Relaxed structures from a DFT study of NO2 adsorbed on bare Cu(111)

They can include metastable forms and reference structures, such as a clean host or a free molecule. Learned potentials proposed many of the starting structures, and made any amorphous part.

A slab (Cu64NO2), relaxed in r2SCAN+rVV10 with the first 32 atoms held:
67
Lattice="10.07 0 0 -5.035 8.7209 0 0 0 23" pbc="T T F"
Cu 0 1.454 5
Cu 2.518 1.454 5
Cu 5.035 1.454 5
Cu 7.553 1.454 5
Cu -1.259 3.634 5
Cu 1.259 3.634 5
Cu 3.776 3.634 5
Cu 6.294 3.634 5
Cu -2.518 5.814 5
Cu 0 5.814 5
Cu 2.518 5.814 5
Cu 5.035 5.814 5
Cu -3.776 7.994 5
Cu -1.259 7.994 5
Cu 1.259 7.994 5
Cu 3.776 7.994 5
Cu 1.259 0.727 7.056
Cu 3.776 0.727 7.056
Cu 6.294 0.727 7.056
Cu 8.811 0.727 7.056
Cu 0 2.907 7.056
Cu 2.518 2.907 7.056
Cu 5.035 2.907 7.056
Cu 7.553 2.907 7.056
Cu -1.259 5.087 7.056
Cu 1.259 5.087 7.056
Cu 3.776 5.087 7.056
Cu 6.294 5.087 7.056
Cu -2.518 7.267 7.056
Cu 0 7.267 7.056
Cu 2.518 7.267 7.056
Cu 5.035 7.267 7.056
Cu 2.483 0.015 9.094
Cu 5.002 0.017 9.091
Cu 7.52 0.021 9.089
Cu 10.034 0.018 9.087
Cu 1.224 2.199 9.094
Cu 3.742 2.198 9.095
Cu 6.262 2.2 9.091
Cu 8.774 2.223 9.123
Cu -0.049 4.373 9.113
Cu 2.482 4.382 9.091
Cu 5.003 4.381 9.09
Cu 7.527 4.384 9.127
Cu 6.277 6.546 9.122
Cu -1.308 6.551 9.114
Cu 1.222 6.559 9.089
Cu 3.744 6.562 9.09
Cu -0.033 1.463 11.112
Cu 2.478 1.477 11.124
Cu 4.988 1.472 11.125
Cu 7.498 1.46 11.112
Cu 6.219 3.638 11.097
Cu 1.236 3.654 11.111
Cu 3.729 3.655 11.123
Cu 2.477 5.84 11.121
Cu 4.971 5.835 11.112
Cu -0.014 5.855 11.099
Cu -3.826 8.033 11.111
Cu -1.295 8.035 11.111
Cu 1.219 8.021 11.122
Cu 3.732 8.018 11.119
Cu -1.295 3.651 11.219
Cu -2.561 5.843 11.219
O -1.368 3.833 13.204
O -2.498 5.659 13.204
N -1.936 4.744 13.845

A slab (Cu64NO2), relaxed in r2SCAN+rVV10 with the first 32 atoms held:
67
Lattice="10.07 0 0 -5.035 8.7209 0 0 0 23" pbc="T T F"
Cu 0 1.454 5
Cu 2.518 1.454 5
Cu 5.035 1.454 5
Cu 7.553 1.454 5
Cu -1.259 3.634 5
Cu 1.259 3.634 5
Cu 3.776 3.634 5
Cu 6.294 3.634 5
Cu -2.518 5.814 5
Cu 0 5.814 5
Cu 2.518 5.814 5
Cu 5.035 5.814 5
Cu -3.776 7.994 5
Cu -1.259 7.994 5
Cu 1.259 7.994 5
Cu 3.776 7.994 5
Cu 1.259 0.727 7.056
Cu 3.776 0.727 7.056
Cu 6.294 0.727 7.056
Cu 8.811 0.727 7.056
Cu 0 2.907 7.056
Cu 2.518 2.907 7.056
Cu 5.035 2.907 7.056
Cu 7.553 2.907 7.056
Cu -1.259 5.087 7.056
Cu 1.259 5.087 7.056
Cu 3.776 5.087 7.056
Cu 6.294 5.087 7.056
Cu -2.518 7.267 7.056
Cu 0 7.267 7.056
Cu 2.518 7.267 7.056
Cu 5.035 7.267 7.056
Cu 2.496 0.013 9.114
Cu 4.998 0.004 9.128
Cu 7.499 0.012 9.119
Cu 10.033 0.027 9.083
Cu 1.217 2.199 9.083
Cu 3.741 2.193 9.09
Cu 6.26 2.198 9.092
Cu 8.775 2.201 9.086
Cu -0.037 4.401 9.119
Cu 2.483 4.373 9.088
Cu 5.003 4.379 9.096
Cu 7.52 4.381 9.093
Cu -1.281 6.571 9.129
Cu 1.226 6.559 9.102
Cu 3.748 6.564 9.088
Cu 6.265 6.565 9.09
Cu -0.052 1.484 11.12
Cu 2.45 1.514 11.111
Cu 4.995 1.504 11.103
Cu 7.514 1.487 11.12
Cu 1.225 3.647 11.116
Cu -1.307 3.651 11.12
Cu 3.744 3.651 11.127
Cu 6.255 3.656 11.129
Cu -2.581 5.824 11.103
Cu 2.533 5.805 11.089
Cu 5.004 5.833 11.127
Cu -3.862 8.022 11.111
Cu 3.748 8.017 11.116
Cu -0.014 5.795 11.171
Cu 1.269 8.016 11.171
Cu -1.398 8.075 11.204
O 0.434 7.014 12.818
N -0.722 7.694 13.016
O -1.036 7.898 14.14

A slab (Cu64NO2), relaxed in rev-vdW-DF2 with the first 32 atoms held:
67
Lattice="10.204 0 0 -5.102 8.8369 0 0 0 23.3059" pbc="T T F"
Cu 0 1.473 5.066
Cu 2.551 1.473 5.066
Cu 5.102 1.473 5.066
Cu 7.653 1.473 5.066
Cu -1.276 3.682 5.066
Cu 1.276 3.682 5.066
Cu 3.826 3.682 5.066
Cu 6.378 3.682 5.066
Cu -2.551 5.891 5.066
Cu 0 5.891 5.066
Cu 2.551 5.891 5.066
Cu 5.102 5.891 5.066
Cu -3.826 8.1 5.066
Cu -1.276 8.1 5.066
Cu 1.276 8.1 5.066
Cu 3.826 8.1 5.066
Cu 1.276 0.737 7.15
Cu 3.826 0.737 7.15
Cu 6.378 0.737 7.15
Cu 8.928 0.737 7.15
Cu 0 2.946 7.15
Cu 2.551 2.946 7.15
Cu 5.102 2.946 7.15
Cu 7.653 2.946 7.15
Cu -1.276 5.155 7.15
Cu 1.276 5.155 7.15
Cu 3.826 5.155 7.15
Cu 6.378 5.155 7.15
Cu -2.551 7.364 7.15
Cu 0 7.364 7.15
Cu 2.552 7.364 7.15
Cu 5.102 7.364 7.15
Cu 2.519 0.013 9.212
Cu 5.072 0.015 9.209
Cu 7.624 0.018 9.207
Cu 10.17 0.016 9.205
Cu 1.243 2.226 9.213
Cu 3.795 2.225 9.214
Cu 6.349 2.226 9.208
Cu 8.894 2.251 9.243
Cu -0.047 4.429 9.232
Cu 2.519 4.437 9.209
Cu 5.073 4.437 9.207
Cu 7.631 4.44 9.246
Cu -1.323 6.634 9.233
Cu 1.243 6.644 9.206
Cu 3.798 6.647 9.208
Cu 6.365 6.63 9.242
Cu 6.306 3.681 11.241
Cu -0.007 5.929 11.244
Cu -0.028 1.478 11.259
Cu 2.516 1.492 11.274
Cu 5.06 1.488 11.274
Cu 7.603 1.476 11.259
Cu 1.259 3.698 11.258
Cu 3.784 3.7 11.272
Cu 2.516 5.914 11.269
Cu 5.043 5.908 11.259
Cu -3.871 8.135 11.258
Cu -1.306 8.138 11.258
Cu 1.241 8.123 11.27
Cu 3.788 8.121 11.268
Cu -1.308 3.697 11.368
Cu -2.588 5.915 11.369
O -1.384 3.883 13.384
O -2.526 5.725 13.385
N -1.956 4.803 14.025

A slab (Cu64NO2), relaxed in vdW-DF2 with the first 32 atoms held:
67
Lattice="10.6168 0 0 -5.3084 9.1944 0 0 0 24.2489" pbc="T T F"
Cu 0 1.533 5.271
Cu 2.655 1.533 5.271
Cu 5.308 1.533 5.271
Cu 7.963 1.533 5.271
Cu -1.327 3.831 5.271
Cu 1.327 3.831 5.271
Cu 3.981 3.831 5.271
Cu 6.636 3.831 5.271
Cu -2.655 6.13 5.271
Cu 0 6.13 5.271
Cu 2.655 6.13 5.271
Cu 5.308 6.13 5.271
Cu -3.981 8.428 5.271
Cu -1.327 8.428 5.271
Cu 1.327 8.428 5.271
Cu 3.981 8.428 5.271
Cu 1.327 0.766 7.439
Cu 3.981 0.766 7.439
Cu 6.636 0.766 7.439
Cu 9.289 0.766 7.439
Cu 0 3.065 7.439
Cu 2.655 3.065 7.439
Cu 5.308 3.065 7.439
Cu 7.963 3.065 7.439
Cu -1.327 5.363 7.439
Cu 1.327 5.363 7.439
Cu 3.981 5.363 7.439
Cu 6.636 5.363 7.439
Cu -2.655 7.662 7.439
Cu 0 7.662 7.439
Cu 2.655 7.662 7.439
Cu 5.308 7.662 7.439
Cu 2.632 0.007 9.581
Cu 5.29 0.009 9.577
Cu 7.947 0.012 9.574
Cu 10.593 0.009 9.571
Cu -1.352 2.342 9.625
Cu 1.304 2.308 9.582
Cu 3.958 2.307 9.583
Cu 6.619 2.307 9.575
Cu -2.664 4.614 9.629
Cu -0.041 4.601 9.611
Cu 2.632 4.611 9.576
Cu 5.289 4.611 9.574
Cu -3.977 6.888 9.622
Cu -1.368 6.893 9.613
Cu 1.307 6.907 9.569
Cu 3.964 6.911 9.575
Cu -0.008 1.523 11.72
Cu 2.635 1.542 11.739
Cu 5.28 1.534 11.737
Cu 7.927 1.517 11.717
Cu 1.337 3.835 11.714
Cu 3.952 3.838 11.736
Cu 6.561 3.808 11.688
Cu 2.64 6.143 11.732
Cu 5.257 6.136 11.717
Cu 0.03 6.169 11.692
Cu 1.313 8.443 11.732
Cu 3.961 8.438 11.73
Cu -4.01 8.456 11.72
Cu -1.339 8.463 11.716
Cu -1.34 3.832 11.836
Cu -2.673 6.147 11.84
O -1.433 4.054 13.919
O -2.592 5.91 13.925
N -2.012 4.981 14.57

The free adsorbate (NO2, net moment 1 μB), relaxed in rev-vdW-DF2:
3
NO2
O 1.11 -0.108 0.071
N -0.014 0.125 -0.288
O -1.096 -0.017 0.217

The free adsorbate (NO2, net moment 1 μB), relaxed in vdW-DF2:
3
NO2
O 1.118 -0.11 0.073
N -0.014 0.128 -0.293
O -1.103 -0.018 0.22
